Relaxed structures: LaGaO3/NaSbO3 on Ba0.5Sr0.5TiO3(001)

Each layer is strained to the substrate's lattice, and an alloy is one ordered cell. In a superlattice, the layers' middles were held while the interfaces relaxed.

Bulk NaSbO3, strained in its (001) plane, started from a⁻a⁻c⁺ tilts (NaSbO3), relaxed in r2SCAN:
{"group": "Pnma", "cell": {"a": 5.586, "b": 7.61, "c": 5.586}, "sites": [["Na", "4c", 0.0308, 0.75, 0.4912], ["O", "4c", 0.0197, 0.25, 0.0895], ["O", "8d", 0.2185, 0.0453, 0.7167], ["Sb", "4a", 0, 0, 0]]}

Bulk NaSbO3, strained in its (001) plane, started from a⁻a⁻c⁻ tilts (NaSbO3), relaxed in r2SCAN:
{"group": "C2/c", "cell": {"a": 9.431, "b": 5.586, "c": 5.586, "beta": 126.32}, "sites": [["Na", "4e", 0, 0.2638, 0.75], ["O", "4e", 0, 0.1557, 0.25], ["O", "8f", 0.2006, 0.4995, 0.2001], ["Sb", "4d", 0.25, 0.25, 0.5]]}

A superlattice of the two layers (11 Ga, 11 La, 13 Na, 72 O and 13 Sb atoms), relaxed in r2SCAN:
120
Lattice="5.586 0 0 0 5.586 0 0 0 45.8837" pbc="T T T"
O 4.042 1.331 0.377
O 4.295 4.076 0.385
O 0.354 0.071 1.895
La 5.555 2.687 1.95
O 2.415 2.854 1.926
La 2.789 5.515 1.945
O 4.096 1.325 3.58
O 4.266 4.112 3.577
Ga 5.572 0.009 3.837
Ga 2.803 2.812 3.88
O 1.31 1.503 4.123
O 1.485 4.292 4.124
La 2.766 0.12 5.774
O 3.193 2.743 5.782
La 0.029 2.914 5.776
O 5.189 5.534 5.768
O 1.265 1.532 7.398
O 1.528 4.325 7.398
Ga 0 0 7.691
Ga 2.793 2.793 7.691
O 4.058 1.261 7.985
O 4.321 4.054 7.985
O 0.404 0.064 9.614
La 5.556 2.661 9.614
O 2.389 2.857 9.614
La 2.823 5.454 9.614
O 4.058 1.261 11.243
O 4.321 4.054 11.243
Ga 0 0 11.537
Ga 2.793 2.793 11.537
O 1.265 1.532 11.831
O 1.528 4.325 11.831
La 2.763 0.132 13.46
O 3.197 2.729 13.46
La 0.03 2.925 13.46
O 5.182 5.522 13.46
O 1.251 1.546 15.083
O 1.53 4.329 15.077
Ga 5.581 0.002 15.375
Ga 2.8 2.799 15.374
O 4.044 1.248 15.668
O 4.324 4.053 15.654
O 0.395 0.035 17.278
La 5.579 2.69 17.263
O 2.419 2.855 17.278
La 2.824 5.479 17.352
O 4.161 1.358 18.922
O 4.282 4.085 18.959
Ga 0.021 0.002 19.199
Ga 2.777 2.769 19.195
O 1.292 1.489 19.417
O 1.427 4.218 19.445
Na 2.753 0.08 20.904
La 0.022 2.879 20.905
O 3.174 2.664 21.19
O 5.142 5.546 21.19
O 1.532 4.305 22.673
O 1.171 1.578 22.773
Sb 2.796 2.755 23.082
Sb 5.556 5.562 23.076
O 4.417 3.928 23.36
O 3.989 1.189 23.473
O 0.504 0.069 24.966
Na 5.543 2.6 24.995
O 2.288 2.929 24.971
Na 2.829 5.398 25.01
O 4.006 1.219 26.52
O 4.368 4.014 26.511
Sb 2.793 2.789 26.871
Sb 5.584 5.577 26.869
O 1.206 1.57 27.195
O 1.583 4.362 27.218
Na 2.744 0.171 28.782
O 3.297 2.677 28.763
Na 0.051 2.961 28.78
O 5.081 5.473 28.762
O 1.21 1.573 30.319
O 1.583 4.366 30.319
Sb 0 0 30.664
Sb 2.793 2.793 30.664
O 4.003 1.22 31.008
O 4.376 4.013 31.008
O 0.5 0.11 32.566
Na 5.537 2.621 32.566
O 2.293 2.903 32.566
Na 2.842 5.414 32.566
O 4.003 1.22 34.124
O 4.376 4.013 34.124
Sb 0 0 34.469
Sb 2.793 2.793 34.469
O 1.21 1.573 34.813
O 1.583 4.366 34.813
Na 2.744 0.172 36.371
O 3.293 2.683 36.371
Na 0.049 2.965 36.371
O 5.086 5.476 36.371
O 1.21 1.566 37.92
O 1.58 4.362 37.918
Sb 2.79 2.79 38.27
Sb 0.001 5.582 38.283
O 4 1.216 38.611
O 4.376 4.007 38.611
O 0.503 0.105 40.187
Na 5.531 2.612 40.178
O 2.276 2.901 40.159
Na 2.845 5.412 40.18
O 4.009 1.224 41.709
O 4.37 4.011 41.708
Sb 2.8 2.787 42.049
Sb 5.582 5.581 42.105
O 1.235 1.562 42.437
O 1.588 4.342 42.434
Na 2.771 0.152 43.943
O 3.319 2.676 43.945
Na 0.053 2.978 43.951
O 5.114 5.468 43.981
O 1.206 1.661 45.708
O 1.646 4.434 45.704
Ga 0.032 0.028 45.785
Sb 2.784 2.831 45.802
